Relaxed surfaces of TlMo3Te3 (P63/m)

Miller indices refer to the conventional cell with roughly a = 9.4 Å, c = 4.6 Å. A slab's termination, or an adsorbate's site, needn't be the most stable one. Unless it was free, the lattice is the bulk crystal's, which may come from another functional.

A (10-10) slab (12 Mo, 12 Te and 4 Tl atoms), relaxed in r2SCAN+rVV10:
28
Lattice="4.5818 0 0 0 9.5419 0 0 0 28.9351" pbc="T T F"
Te 1.145 8.328 7.296
Te 3.436 2.003 7.753
Tl 1.145 4.745 7.863
Mo 3.436 8.959 8.893
Mo 1.145 0.927 9.122
Te 3.436 6.295 9.86
Mo 1.145 8.023 10.087
Mo 3.436 1.489 10.529
Te 1.145 3.214 10.828
Mo 3.436 8.583 11.506
Mo 1.145 0.539 11.726
Te 1.145 7.495 12.869
Tl 3.436 4.767 13.138
Te 3.436 1.18 13.351
Te 1.145 3.591 15.584
Tl 1.145 0.004 15.798
Te 3.436 6.818 16.066
Mo 3.436 4.232 17.209
Mo 1.145 5.729 17.429
Te 3.436 1.557 18.107
Mo 1.145 3.282 18.406
Mo 3.436 6.29 18.848
Te 1.145 8.018 19.075
Mo 3.436 3.844 19.813
Mo 1.145 5.353 20.043
Tl 3.436 0.026 21.072
Te 1.145 2.768 21.182
Te 3.436 5.984 21.639

A (11-20) slab (18 Mo, 18 Te and 6 Tl atoms), relaxed in r2SCAN+rVV10:
42
Lattice="4.5818 0 0 0 16.5271 0 0 0 30.5603" pbc="T T F"
Te 1.145 0.432 7.294
Te 3.436 13.948 8.475
Mo 3.436 0.191 8.969
Te 3.436 3.008 9.248
Mo 1.145 15.302 9.538
Mo 1.145 1.389 9.912
Tl 1.145 5.204 10.684
Tl 3.436 11.281 10.678
Mo 3.436 15.098 11.043
Mo 3.436 1.183 11.413
Te 1.145 13.484 11.746
Te 1.145 8.742 12.045
Mo 1.145 16.295 11.982
Te 1.145 2.534 12.549
Te 3.436 5.711 13.263
Te 3.436 16.045 13.718
Mo 3.436 8.489 13.773
Te 3.436 11.305 14.107
Mo 1.145 7.078 14.332
Mo 1.145 9.678 14.716
Tl 3.436 2.658 15.276
Tl 1.145 13.869 15.285
Mo 3.436 6.849 15.844
Mo 3.436 9.449 16.229
Te 1.145 5.222 16.453
Te 1.145 0.482 16.842
Mo 1.145 8.038 16.787
Te 1.145 10.816 17.298
Te 3.436 13.993 18.011
Te 3.436 7.785 18.515
Mo 3.436 0.232 18.578
Te 3.436 3.043 18.814
Mo 1.145 15.344 19.147
Mo 1.145 1.429 19.518
Tl 1.145 5.246 19.883
Tl 3.436 11.323 19.877
Mo 3.436 15.139 20.648
Mo 3.436 1.225 21.022
Te 1.145 13.519 21.312
Mo 1.145 16.336 21.591
Te 1.145 2.579 22.085
Te 3.436 16.095 23.266

A (21-30) slab (24 Mo, 24 Te and 8 Tl atoms), relaxed in r2SCAN+rVV10:
56
Lattice="4.5818 0 0 0 25.2455 0 0 0 30.4673" pbc="T T F"
Te 1.145 25.08 7.311
Te 3.436 2.731 8.753
Te 3.436 22.341 9.033
Mo 3.436 25.157 9.002
Mo 1.145 1.263 9.704
Tl 1.145 5.18 9.748
Mo 1.145 23.871 9.825
Te 1.145 8.869 10.429
Mo 3.436 1.341 11.217
Mo 3.436 23.951 11.341
Tl 3.436 20.14 11.694
Te 3.436 11.766 11.891
Mo 1.145 0.057 12.041
Te 1.145 2.88 12.079
Mo 3.436 8.948 12.139
Te 3.436 6.129 12.191
Te 1.145 22.496 12.334
Mo 1.145 10.3 12.84
Tl 1.145 14.278 12.857
Mo 1.145 7.677 12.965
Te 1.145 17.864 13.529
Te 3.436 0.134 13.793
Mo 3.436 10.378 14.358
Mo 3.436 7.749 14.494
Tl 3.436 3.507 14.733
Te 3.436 20.777 15.051
Mo 1.145 9.095 15.186
Te 1.145 11.928 15.182
Te 3.436 15.12 15.285
Mo 3.436 17.954 15.281
Te 1.145 6.272 15.417
Tl 1.145 23.542 15.734
Mo 1.145 19.3 15.974
Mo 1.145 16.67 16.11
Te 1.145 1.669 16.674
Te 3.436 9.185 16.939
Mo 3.436 19.371 17.502
Tl 3.436 12.771 17.61
Mo 3.436 16.748 17.627
Te 3.436 4.553 18.133
Mo 1.145 18.101 18.329
Te 1.145 20.92 18.277
Mo 3.436 1.746 18.427
Te 3.436 24.169 18.388
Te 1.145 15.282 18.576
Tl 1.145 6.909 18.773
Mo 1.145 3.098 19.126
Mo 1.145 0.462 19.25
Te 3.436 18.18 20.038
Mo 3.436 3.177 20.643
Tl 3.436 21.869 20.72
Mo 3.436 0.54 20.763
Te 1.145 4.708 21.434
Mo 1.145 1.892 21.466
Te 1.145 24.318 21.714
Te 3.436 1.969 23.156

A (12-30) slab (24 Mo, 24 Te and 8 Tl atoms), relaxed in r2SCAN+rVV10:
56
Lattice="4.5818 0 0 0 25.2455 0 0 0 30.0774" pbc="T T F"
Te 1.145 0.968 7.259
Te 3.436 23.039 7.88
Mo 3.436 0.429 8.863
Mo 1.145 24.18 9.168
Te 3.436 3.151 9.643
Tl 3.436 20.003 9.566
Mo 1.145 1.437 10.006
Te 1.145 17.302 10.463
Mo 3.436 23.707 10.611
Te 1.145 21.994 11.011
Te 3.436 14.112 11.068
Mo 3.436 0.965 11.445
Tl 1.145 5.044 11.448
Mo 1.145 24.716 11.75
Mo 3.436 16.733 12.1
Mo 1.145 15.235 12.372
Tl 3.436 10.962 12.647
Te 1.145 2.089 12.808
Te 3.436 19.434 12.957
Mo 1.145 17.723 13.244
Te 1.145 8.292 13.446
Te 3.436 24.157 13.413
Mo 3.436 14.733 13.814
Te 3.436 5.09 14.078
Te 1.145 13.009 14.132
Tl 1.145 21.742 14.565
Mo 3.436 17.215 14.687
Mo 1.145 15.727 14.97
Mo 3.436 7.715 15.107
Mo 1.145 6.228 15.39
Tl 3.436 1.7 15.513
Te 3.436 10.433 15.945
Te 1.145 18.352 16
Mo 1.145 8.709 16.264
Te 3.436 15.15 16.631
Te 1.145 24.531 16.664
Mo 3.436 5.72 16.833
Te 1.145 4.008 17.121
Te 3.436 21.353 17.27
Tl 1.145 12.481 17.43
Mo 3.436 8.207 17.705
Mo 1.145 6.71 17.978
Mo 3.436 23.972 18.327
Tl 3.436 18.398 18.629
Mo 1.145 22.477 18.632
Te 1.145 9.33 19.009
Te 3.436 1.448 19.067
Mo 1.145 24.981 19.467
Te 3.436 6.14 19.614
Mo 3.436 22.005 20.071
Te 1.145 20.291 20.434
Tl 1.145 3.44 20.512
Mo 3.436 24.508 20.91
Mo 1.145 23.013 21.214
Te 1.145 0.403 22.198
Te 3.436 22.474 22.818

A (23-50) slab (36 Mo, 36 Te and 12 Tl atoms), relaxed in r2SCAN+rVV10:
84
Lattice="4.5818 0 0 0 41.5923 0 0 0 30.3365" pbc="T T F"
Te 1.145 0.708 7.268
Te 3.436 39.184 8.134
Mo 3.436 0.297 8.909
Te 1.145 17.266 9.203
Mo 1.145 40.422 9.33
Te 3.436 3.07 9.473
Mo 1.145 1.391 9.97
Te 3.436 14.135 10.024
Tl 3.436 36.291 10.052
Mo 3.436 16.826 10.837
Mo 3.436 40.064 10.805
Tl 1.145 5.1 11.126
Mo 1.145 15.356 11.23
Te 1.145 33.659 11.162
Te 1.145 38.387 11.339
Mo 3.436 1.033 11.441
Te 3.436 19.582 11.458
Tl 3.436 11.104 11.854
Mo 1.145 17.9 11.913
Mo 1.145 41.159 11.862
Te 3.436 30.528 12.017
Te 1.145 2.26 12.711
Mo 3.436 14.968 12.707
Mo 3.436 33.22 12.837
Te 1.145 8.498 12.856
Tl 1.145 21.681 13.13
Te 1.145 13.271 13.171
Mo 1.145 31.749 13.228
Mo 3.436 17.514 13.383
Te 3.436 35.98 13.478
Te 3.436 40.731 13.563
Te 3.436 5.355 13.739
Mo 1.145 16.043 13.781
Tl 3.436 27.508 13.849
Mo 1.145 34.298 13.9
Mo 3.436 8.053 14.558
Te 1.145 18.737 14.648
Mo 3.436 31.363 14.704
Te 1.145 24.901 14.844
Tl 1.145 38.406 14.901
Mo 1.145 6.593 14.958
Te 3.436 10.828 15.178
Te 1.145 29.67 15.159
Tl 3.436 2.092 15.436
Mo 3.436 33.905 15.379
Te 3.436 15.597 15.492
Mo 1.145 9.135 15.632
Te 3.436 21.761 15.688
Mo 1.145 32.445 15.779
Mo 3.436 6.2 16.436
Tl 1.145 12.99 16.487
Mo 3.436 24.454 16.556
Te 1.145 35.143 16.598
Te 1.145 41.359 16.773
Te 1.145 4.517 16.858
Mo 1.145 22.984 16.954
Mo 3.436 8.749 17.109
Tl 3.436 18.817 17.207
Te 3.436 27.227 17.166
Mo 1.145 7.277 17.5
Te 3.436 32 17.481
Mo 1.145 25.53 17.629
Te 3.436 38.238 17.625
Te 1.145 9.97 18.32
Mo 3.436 22.597 18.423
Tl 1.145 29.394 18.483
Mo 3.436 40.931 18.474
Te 1.145 20.916 18.879
Mo 1.145 39.465 18.895
Te 3.436 2.111 18.998
Mo 3.436 25.142 19.106
Te 3.436 6.839 19.175
Tl 3.436 35.398 19.211
Mo 1.145 0.433 19.531
Mo 1.145 23.672 19.499
Tl 1.145 4.207 20.284
Te 1.145 26.363 20.312
Mo 3.436 39.107 20.367
Te 1.145 37.427 20.863
Mo 3.436 0.076 21.007
Te 3.436 23.232 21.134
Mo 1.145 40.201 21.427
Te 1.145 1.314 22.202
Te 3.436 39.79 23.069
